Relaxed structures from a DFT study of Al(CH3)Cl2 adsorbed on Al-terminated Al3Ti(110)

They can include metastable forms and reference structures, such as a clean host or a free molecule. Learned potentials proposed many of the starting structures, and made any amorphous part.

A slab (Al67CCl2H3Ti18), relaxed in rev-vdW-DF2 with the first 48 atoms held:
91
Lattice="10.842 0 0 -2.7105 12.9145 0 0 0 25" pbc="T T F"
Al 1.355 2.152 6
Al 4.066 2.152 6
Al 6.776 2.152 6
Al 9.487 2.152 6
Al -1.355 6.457 6
Al 1.355 6.457 6
Al 4.066 6.457 6
Al 6.776 6.457 6
Al -1.355 10.762 6
Al 1.355 10.762 6
Al 4.066 10.762 6
Al 6.776 10.762 6
Al 0 0 7.355
Ti 2.711 0 7.355
Al 5.421 0 7.355
Ti 8.132 0 7.355
Ti 0 4.305 7.355
Al 2.71 4.305 7.355
Ti 5.421 4.305 7.355
Al 8.132 4.305 7.355
Al 0 8.61 7.355
Ti 2.711 8.61 7.355
Al 5.421 8.61 7.355
Ti 8.131 8.61 7.355
Al 1.355 2.152 8.71
Al 4.066 2.152 8.71
Al 6.776 2.152 8.71
Al 9.487 2.152 8.71
Al -1.355 6.457 8.71
Al 1.355 6.457 8.71
Al 4.066 6.457 8.71
Al 6.776 6.457 8.71
Al -1.355 10.762 8.71
Al 1.355 10.762 8.71
Al 4.066 10.762 8.71
Al 6.776 10.762 8.71
Ti 0 0 10.066
Al 2.711 0 10.066
Ti 5.421 0 10.066
Al 8.132 0 10.066
Al 0 4.305 10.066
Ti 2.71 4.305 10.066
Al 5.421 4.305 10.066
Ti 8.132 4.305 10.066
Ti 0 8.61 10.066
Al 2.711 8.61 10.066
Ti 5.421 8.61 10.066
Al 8.131 8.61 10.066
Al 1.358 2.149 11.411
Al 4.069 2.15 11.41
Al 6.781 2.157 11.407
Al 9.491 2.153 11.41
Al 1.352 6.458 11.381
Al 4.064 6.455 11.407
Al 6.774 6.458 11.377
Al 9.481 6.464 11.429
Al -1.362 10.756 11.431
Al 1.352 10.76 11.383
Al 4.064 10.764 11.405
Al 6.774 10.762 11.375
Ti 8.133 0.005 12.778
Ti 0.009 4.314 12.782
Ti 5.422 4.304 12.777
Ti 2.701 8.61 12.77
Ti 8.103 8.609 12.812
Ti 0.01 12.9 12.781
Al 5.387 8.608 12.92
Al 5.429 0.015 12.959
Al 2.717 4.286 12.964
Al 8.141 4.336 12.987
Al -0.013 8.611 12.96
Al -2.701 12.887 12.991
Al 1.382 6.446 14.018
Al 6.729 6.457 13.987
Al 1.381 10.771 14.019
Al 6.731 10.762 13.985
Al 1.357 2.144 14.066
Al 4.066 2.146 14.066
Al 6.784 2.155 14.06
Al 9.497 2.165 14.064
Al 4.057 6.458 14.06
Al 4.058 10.761 14.056
Al -1.333 6.461 14.183
Al -1.335 10.761 14.186
Al 8.024 8.607 15.618
Cl -1.406 6.843 16.49
Cl -1.417 10.379 16.493
H 5.919 9.439 16.901
H 6.018 7.666 16.973
C 6.616 8.591 17.003
H 7.084 8.657 17.998

A slab (Al67CCl2H3Ti18), relaxed in rev-vdW-DF2 with the first 48 atoms held:
91
Lattice="10.842 0 0 -2.7105 12.9145 0 0 0 25" pbc="T T F"
Al 1.355 2.152 6
Al 4.066 2.152 6
Al 6.776 2.152 6
Al 9.487 2.152 6
Al -1.355 6.457 6
Al 1.355 6.457 6
Al 4.066 6.457 6
Al 6.776 6.457 6
Al -1.355 10.762 6
Al 1.355 10.762 6
Al 4.066 10.762 6
Al 6.776 10.762 6
Al 0 0 7.355
Ti 2.711 0 7.355
Al 5.421 0 7.355
Ti 8.132 0 7.355
Ti 0 4.305 7.355
Al 2.71 4.305 7.355
Ti 5.421 4.305 7.355
Al 8.132 4.305 7.355
Al 0 8.61 7.355
Ti 2.711 8.61 7.355
Al 5.421 8.61 7.355
Ti 8.131 8.61 7.355
Al 1.355 2.152 8.71
Al 4.066 2.152 8.71
Al 6.776 2.152 8.71
Al 9.487 2.152 8.71
Al -1.355 6.457 8.71
Al 1.355 6.457 8.71
Al 4.066 6.457 8.71
Al 6.776 6.457 8.71
Al -1.355 10.762 8.71
Al 1.355 10.762 8.71
Al 4.066 10.762 8.71
Al 6.776 10.762 8.71
Ti 0 0 10.066
Al 2.711 0 10.066
Ti 5.421 0 10.066
Al 8.132 0 10.066
Al 0 4.305 10.066
Ti 2.71 4.305 10.066
Al 5.421 4.305 10.066
Ti 8.132 4.305 10.066
Ti 0 8.61 10.066
Al 2.711 8.61 10.066
Ti 5.421 8.61 10.066
Al 8.131 8.61 10.066
Al 1.356 2.151 11.378
Al 4.066 2.15 11.406
Al 6.776 2.15 11.395
Al 9.489 2.153 11.418
Al 9.486 6.447 11.423
Al 1.358 6.454 11.4
Al 4.069 6.463 11.388
Al 6.776 6.459 11.368
Al -1.357 10.762 11.413
Al 1.353 10.758 11.412
Al 4.062 10.765 11.412
Al 6.775 10.768 11.411
Ti 2.709 0.004 12.785
Ti 8.125 0.016 12.792
Ti 0.005 4.306 12.766
Ti 5.426 4.308 12.764
Ti 2.71 8.598 12.788
Ti 8.123 8.601 12.781
Al 2.729 4.329 12.901
Al 8.132 4.309 12.937
Al -0.003 0.033 13.005
Al -0.002 8.564 13.035
Al 5.414 8.644 12.952
Al 2.703 12.908 12.966
Al 1.381 2.197 13.997
Al 6.757 2.152 14.037
Al 4.083 6.464 14.027
Al 6.734 6.474 13.985
Al 4.067 2.167 14.059
Al 1.407 6.42 14.103
Al -1.362 10.757 14.064
Al 1.348 10.759 14.064
Al 4.061 10.766 14.069
Al 6.777 10.769 14.067
Al 9.471 2.16 14.15
Al 9.429 6.476 14.174
Al -0.267 4.534 15.451
C 9.24 5.986 16.358
Cl 1.542 5.352 16.544
H 8.198 5.65 16.466
H 9.263 7.087 16.46
Cl 9.73 2.742 16.601
H -1.063 5.659 17.267

A slab (Al67CCl2H3Ti18), relaxed in rev-vdW-DF2 with the first 48 atoms held:
91
Lattice="10.842 0 0 -2.7105 12.9145 0 0 0 25" pbc="T T F"
Al 1.355 2.152 6
Al 4.066 2.152 6
Al 6.776 2.152 6
Al 9.487 2.152 6
Al -1.355 6.457 6
Al 1.355 6.457 6
Al 4.066 6.457 6
Al 6.776 6.457 6
Al -1.355 10.762 6
Al 1.355 10.762 6
Al 4.066 10.762 6
Al 6.776 10.762 6
Al 0 0 7.355
Ti 2.711 0 7.355
Al 5.421 0 7.355
Ti 8.132 0 7.355
Ti 0 4.305 7.355
Al 2.71 4.305 7.355
Ti 5.421 4.305 7.355
Al 8.132 4.305 7.355
Al 0 8.61 7.355
Ti 2.711 8.61 7.355
Al 5.421 8.61 7.355
Ti 8.131 8.61 7.355
Al 1.355 2.152 8.71
Al 4.066 2.152 8.71
Al 6.776 2.152 8.71
Al 9.487 2.152 8.71
Al -1.355 6.457 8.71
Al 1.355 6.457 8.71
Al 4.066 6.457 8.71
Al 6.776 6.457 8.71
Al -1.355 10.762 8.71
Al 1.355 10.762 8.71
Al 4.066 10.762 8.71
Al 6.776 10.762 8.71
Ti 0 0 10.066
Al 2.711 0 10.066
Ti 5.421 0 10.066
Al 8.132 0 10.066
Al 0 4.305 10.066
Ti 2.71 4.305 10.066
Al 5.421 4.305 10.066
Ti 8.132 4.305 10.066
Ti 0 8.61 10.066
Al 2.711 8.61 10.066
Ti 5.421 8.61 10.066
Al 8.131 8.61 10.066
Al 1.355 2.153 11.371
Al 4.066 2.163 11.415
Al 6.776 2.163 11.414
Al 9.488 2.153 11.37
Al 1.357 6.457 11.409
Al 4.067 6.456 11.389
Al 6.775 6.456 11.392
Al 9.485 6.456 11.411
Al -1.352 10.758 11.41
Al 1.355 10.765 11.409
Al 4.066 10.765 11.41
Al 6.774 10.757 11.409
Ti 2.703 0.008 12.768
Ti 8.139 0.007 12.768
Ti 0 4.301 12.767
Ti 5.421 4.296 12.829
Ti 2.71 8.611 12.788
Ti 8.133 8.604 12.787
Al 2.7 4.276 12.935
Al 8.143 4.279 12.936
Al 8.131 12.877 12.946
Al 5.421 0.051 13.015
Al 0.001 8.613 12.975
Al 5.421 8.607 12.981
Al 1.322 2.134 14.001
Al 9.52 2.136 13.998
Al 4.045 6.451 14.013
Al 6.798 6.452 14.017
Al 6.829 2.147 14.148
Al -1.349 6.447 14.066
Al 1.35 6.449 14.063
Al -1.35 10.767 14.067
Al 1.354 10.778 14.062
Al 4.069 10.778 14.064
Al 6.77 10.767 14.066
Al 4.012 2.146 14.152
Al 5.425 4.184 15.662
Cl 3.754 2.644 16.444
Cl 7.093 2.632 16.441
H 4.539 6.128 17.132
H 6.316 6.144 17.11
C 5.434 5.482 17.15
H 5.45 4.956 18.118
